Relaxed crystal structures

BaBiO3 (P-3), relaxed in r2SCAN:
{"group": "P-3", "cell": {"a": 6.06, "c": 12.315}, "sites": [["Ba", "2d", "1/3", "2/3", 0.2653], ["Ba", "2d", "1/3", "2/3", 0.9374], ["Bi", "2c", 0, 0, 0.1856], ["Bi", "2d", "1/3", "2/3", 0.616], ["O", "6g", 0.333, 0.117, 0.3005], ["O", "6g", 0.2231, 0.339, 0.111]]}

BaBiO3 (P-1), relaxed in r2SCAN:
{"group": "P-1", "cell": {"a": 8.745, "b": 6.13, "c": 10.621, "alpha": 97.94, "beta": 114.82, "gamma": 90.07}, "sites": [["Bi", "1a", 0, 0, 0], ["Bi", "1d", 0.5, 0, 0], ["Bi", "2i", 0.6655, 0.5697, 0.3227], ["Bi", "2i", 0.1713, 0.5635, 0.3445], ["Ba", "2i", 0.2397, 0.5021, 0.0041], ["Ba", "2i", 0.4, 0.088, 0.302], ["Ba", "2i", 0.9018, 0.0765, 0.301], ["O", "2i", 0.2463, 0.0487, 1.0087], ["O", "2i", 0.0505, 0.2844, 0.1554], ["O", "2i", 0.0944, 0.8045, 0.1579], ["O", "2i", 0.9051, 0.617, 0.3213], ["O", "2i", 0.4144, 0.5447, 0.3015], ["O", "2i", 0.7654, 0.7362, 0.5379], ["O", "2i", 0.5971, 0.3358, 0.1361], ["O", "2i", 0.7195, 0.2811, 0.4253], ["O", "2i", 0.592, 0.8372, 0.2042]]}

BaBiO3 (Pm), relaxed in r2SCAN:
{"group": "Pm", "cell": {"a": 6.138, "b": 13.205, "c": 6.146, "beta": 90.04}, "sites": [["Ba", "1a", 0, 0, 0], ["Ba", "1a", 0.4982, 0, 0.5029], ["Ba", "2c", 0.0279, 0.3341, 0.9966], ["Ba", "2c", 0.5229, 0.3343, 0.5025], ["Bi", "1b", 0.0209, 0.5, 0.5034], ["Bi", "1b", 0.5225, 0.5, 0.9957], ["Bi", "2c", 0.016, 0.1652, 0.4961], ["Bi", "2c", 0.5174, 0.1651, 0.001], ["O", "1a", 0.0262, 0, 0.4484], ["O", "1a", 0.5307, 0, 0.0525], ["O", "1b", 0.2069, 0.5, 0.2102], ["O", "1b", 0.3183, 0.5, 0.6868], ["O", "1b", 0.7275, 0.5, 0.316], ["O", "1b", 0.8353, 0.5, 0.8009], ["O", "2c", 0.0194, 0.3408, 0.5179], ["O", "2c", 0.2415, 0.1493, 0.7981], ["O", "2c", 0.3189, 0.1769, 0.2805], ["O", "2c", 0.5093, 0.3252, 0.9647], ["O", "2c", 0.7208, 0.15, 0.7247], ["O", "2c", 0.7995, 0.1786, 0.1979]]}

BaBiO3 (Pnnm), relaxed in r2SCAN:
{"group": "Pnnm", "cell": {"a": 6.124, "b": 12.978, "c": 8.745}, "sites": [["Ba", "8h", 0.1438, 0.1526, 0.2454], ["Bi", "4g", 0.1174, 0.3849, 0], ["Bi", "4g", 0.3826, 0.8787, 0], ["O", "4g", 0.101, 0.7839, 0], ["O", "4g", 0.2147, 0.5505, 0], ["O", "4g", 0.2841, 0.0346, 0], ["O", "4g", 0.4074, 0.2484, 0], ["O", "8h", 0.1272, 0.3667, 0.2582]]}

BaBiO3 (P21/c), relaxed in r2SCAN:
{"group": "P2_1/c", "cell": {"a": 6.235, "b": 12.885, "c": 10.653, "beta": 125.35}, "sites": [["Ba", "4e", 0.1095, 0.144, 0.2527], ["Ba", "4e", 0.3852, 0.6547, 0.7546], ["Bi", "4e", 0.1112, 0.6222, 0.9983], ["Bi", "4e", 0.3887, 0.1173, 0.9985], ["O", "4e", 0.0627, 0.128, 0.7415], ["O", "4e", 0.117, 0.25, 0.0253], ["O", "4e", 0.2254, 0.0344, 0.5144], ["O", "4e", 0.3007, 0.5475, 0.5138], ["O", "4e", 0.3141, 0.6371, 0.2403], ["O", "4e", 0.4132, 0.7159, 0.0223]]}

BaBiO3 (P-1), relaxed in PBEsol:
{"group": "P-1", "cell": {"a": 6.179, "b": 6.164, "c": 17.947, "alpha": 82.45, "beta": 99.24, "gamma": 90.59}, "sites": [["Bi", "2i", 0.0226, 0.1718, 0.0628], ["Bi", "2i", 0.5721, 0.6511, 0.0705], ["Bi", "2i", 0.1653, 0.0732, 0.3127], ["Bi", "2i", 0.6622, 0.5684, 0.3138], ["Ba", "2i", 0.598, 0.1168, 0.1869], ["Ba", "2i", 0.1177, 0.636, 0.1907], ["Ba", "2i", 0.7296, 0.0163, 0.4208], ["Ba", "2i", 0.1988, 0.5469, 0.4214], ["O", "2i", 0.8027, 0.8952, 0.1002], ["O", "2i", 0.3879, 0.3495, 0.0471], ["O", "2i", 0.2875, 0.8262, 0.0642], ["O", "2i", 0.8397, 0.4214, 0.1024], ["O", "2i", 0.1671, 0.1268, 0.1794], ["O", "2i", 0.5465, 0.5665, 0.1915], ["O", "2i", 0.8972, 0.8181, 0.2957], ["O", "2i", 0.4211, 0.814, 0.3131], ["O", "2i", 0.4276, 0.3215, 0.3345], ["O", "2i", 0.9036, 0.3249, 0.3132], ["O", "2i", 0.1867, 0.9756, 0.437], ["O", "2i", 0.7551, 0.5647, 0.4348]]}

BaBiO3 (Pnma), relaxed in PBEsol:
{"group": "Pnma", "cell": {"a": 12.848, "b": 8.732, "c": 6.064}, "sites": [["Ba", "8d", 0.1508, 0.0033, 0.1357], ["Bi", "4c", 0.1268, 0.25, 0.6109], ["Bi", "4c", 0.3837, 0.25, 0.1071], ["O", "4c", 0.0498, 0.25, 0.2892], ["O", "4c", 0.2233, 0.25, 0.8969], ["O", "4c", 0.2641, 0.25, 0.4101], ["O", "4c", 0.4691, 0.25, 0.7678], ["O", "8d", 0.139, 0.0074, 0.6227]]}

BaBiO3 (P-1), relaxed in PBEsol:
{"group": "P-1", "cell": {"a": 8.605, "b": 6.118, "c": 7.985, "alpha": 80.96, "beta": 122.95, "gamma": 90.69}, "sites": [["Ba", "2i", 0.0886, 0.699, 0.6839], ["Ba", "2i", 0.599, 0.7075, 0.693], ["Bi", "2i", 0.8836, 0.1621, 0.7618], ["Bi", "2i", 0.3872, 0.1662, 0.7719], ["O", "2i", 0.0204, 0.1974, 0.0722], ["O", "2i", 0.5651, 0.1818, 0.1061], ["O", "2i", 0.7653, 0.4696, 0.565], ["O", "2i", 0.792, -0.0139, 0.5185], ["O", "2i", 0.1197, 0.2338, 0.7508], ["O", "2i", 0.6161, 0.1335, 0.712]]}

BaBiO3 (P-1), relaxed in PBEsol:
{"group": "P-1", "cell": {"a": 6.145, "b": 6.208, "c": 17.621, "alpha": 89.87, "beta": 92.22, "gamma": 90.51}, "sites": [["Bi", "2i", 0.2069, -0.0396, 0.0628], ["Bi", "2i", 0.6897, 0.5211, 0.0682], ["Bi", "2i", 0.2318, 0.004, 0.3133], ["Bi", "2i", 0.7304, 0.5015, 0.3152], ["Ba", "2i", 0.7372, 0.0073, 0.1926], ["Ba", "2i", 0.2287, 0.4997, 0.1914], ["Ba", "2i", 0.7441, -0.0147, 0.4223], ["Ba", "2i", 0.238, 0.5158, 0.4213], ["O", "2i", 0.9584, 0.7298, 0.1016], ["O", "2i", 0.3624, 0.3697, 0.0454], ["O", "2i", 0.4795, 0.7802, 0.1044], ["O", "2i", 0.8318, 0.2179, 0.0501], ["O", "2i", 0.2068, 0.0672, 0.1931], ["O", "2i", 0.6814, 0.4317, 0.1825], ["O", "2i", 0.99, 0.7574, 0.3002], ["O", "2i", 0.4762, 0.7655, 0.3025], ["O", "2i", 0.4731, 0.2461, 0.3315], ["O", "2i", 0.9862, 0.2409, 0.3281], ["O", "2i", 0.2377, 0.9486, 0.4342], ["O", "2i", 0.7499, 0.5572, 0.438]]}

BaBiO3 (P-1), relaxed in PBEsol:
{"group": "P-1", "cell": {"a": 6.476, "b": 6.334, "c": 8.97, "alpha": 89.5, "beta": 96.68, "gamma": 89.49}, "sites": [["Ba", "2i", 0.1854, 0.2372, 0.2314], ["Ba", "2i", 0.2428, 0.7262, 0.4872], ["Bi", "2i", 0.714, 0.7543, 0.2779], ["Bi", "2i", 0.6393, 0.2529, -0.0083], ["O", "2i", 0.6743, 0.8471, 0.0331], ["O", "2i", 0.6586, 0.693, 0.4971], ["O", "2i", 0.8915, 0.0173, 0.3178], ["O", "2i", 0.5056, 0.4946, 0.1612], ["O", "2i", 0.405, 0.8871, 0.2416], ["O", "2i", -0.0452, 0.5419, 0.287]]}

BaBiO3 (P-1), relaxed in r2SCAN:
{"group": "P-1", "cell": {"a": 8.637, "b": 6.152, "c": 13.126, "alpha": 102.77, "beta": 90.39, "gamma": 89.7}, "sites": [["Bi", "1a", 0, 0, 0], ["Bi", "1d", 0.5, 0, 0], ["Bi", "1g", 0, 0.5, 0.5], ["Bi", "1h", 0.5, 0.5, 0.5], ["Bi", "2i", 0.501, 0.5988, 0.2462], ["Bi", "2i", 0.9961, 0.5932, 0.2528], ["Ba", "2i", 0.2438, 0.5107, 0.0142], ["Ba", "2i", 0.2514, 0.1196, 0.2497], ["Ba", "2i", 0.7478, 0.1022, 0.2097], ["Ba", "2i", 0.2515, 0.0184, 0.5354], ["O", "2i", 0.2419, 0.0654, 0.0078], ["O", "2i", 0.9602, 0.3133, 0.1087], ["O", "2i", 0.0223, 0.8396, 0.1243], ["O", "2i", 0.7389, 0.6945, 0.26], ["O", "2i", 0.261, 0.5316, 0.222], ["O", "2i", 0.4639, 0.8003, 0.3989], ["O", "2i", 0.5446, 0.3457, 0.1074], ["O", "2i", 0.5268, 0.3263, 0.3242], ["O", "2i", 0.4733, 0.8387, 0.1486], ["O", "2i", 0.9629, 0.3147, 0.3413], ["O", "2i", 0.03, 0.7723, 0.4291], ["O", "2i", 0.2369, 0.3963, 0.4758]]}
